Relaxed structures: Lu2BiO2

The outermost plane of Lu on both faces of a (101) film of Lu2BiO2 was replaced by Sc, Y or La. The film has 10 atoms in its cell. They relaxed, at the in-plane lattice that an earlier step gave it.

A (101) film of Lu2BiO2, about 7 Å thick (on the ordered crystal's own axes), relaxed in PBEsol:
10
Lattice="3.7662 0 0 -1.8831 6.8181 0 0 0 19.0233" pbc="T T F"
O 0 2.079 6.629
Lu 1.883 1.115 6.764
Bi 1.883 5.555 7.869
O 1.883 1.974 8.623
Lu 0 3.043 8.62
Lu 1.883 0.654 10.404
O 0 1.723 10.4
Bi 1.883 4.96 11.155
Lu 0 2.582 12.259
O 1.883 1.618 12.395

A (101) film of Lu2BiO2, about 7 Å thick (on the ordered crystal's own axes), with Sc for the outermost Lu, relaxed in PBEsol:
10
Lattice="3.7662 0 0 -1.8831 6.8181 0 0 0 18.7662" pbc="T T F"
O 0 1.99 6.57
Sc 1.883 1.191 6.751
Bi 1.883 5.611 7.738
O 1.883 2.001 8.507
Lu 0 3.065 8.507
Lu 1.883 0.632 10.259
O 0 1.696 10.259
Bi 1.883 4.904 11.028
Sc 0 2.506 12.015
O 1.883 1.707 12.196

A (101) film of Lu2BiO2, about 7 Å thick (on the ordered crystal's own axes), with Y for the outermost Lu, relaxed in PBEsol:
10
Lattice="3.7662 0 0 -1.8831 6.8181 0 0 0 18.7662" pbc="T T F"
O 0 2.126 6.486
Y 1.883 1.115 6.579
Bi 1.883 5.527 7.74
O 1.883 1.971 8.489
Lu 0 3.037 8.499
Lu 1.883 0.66 10.267
O 0 1.726 10.277
Bi 1.883 4.988 11.026
Y 0 2.582 12.187
O 1.883 1.571 12.281

A (101) film of Lu2BiO2, about 7 Å thick (on the ordered crystal's own axes), with La for the outermost Lu, relaxed in PBEsol:
10
Lattice="3.7662 0 0 -1.8831 6.8181 0 0 0 18.7662" pbc="T T F"
La 1.883 1.203 6.376
O 0 2.36 6.49
Bi 1.883 5.563 7.776
O 1.883 1.996 8.464
Lu 0 3.077 8.587
Lu 1.883 0.62 10.179
O 0 1.701 10.302
Bi 1.883 4.952 10.99
O 1.883 1.336 12.276
La 0 2.493 12.39
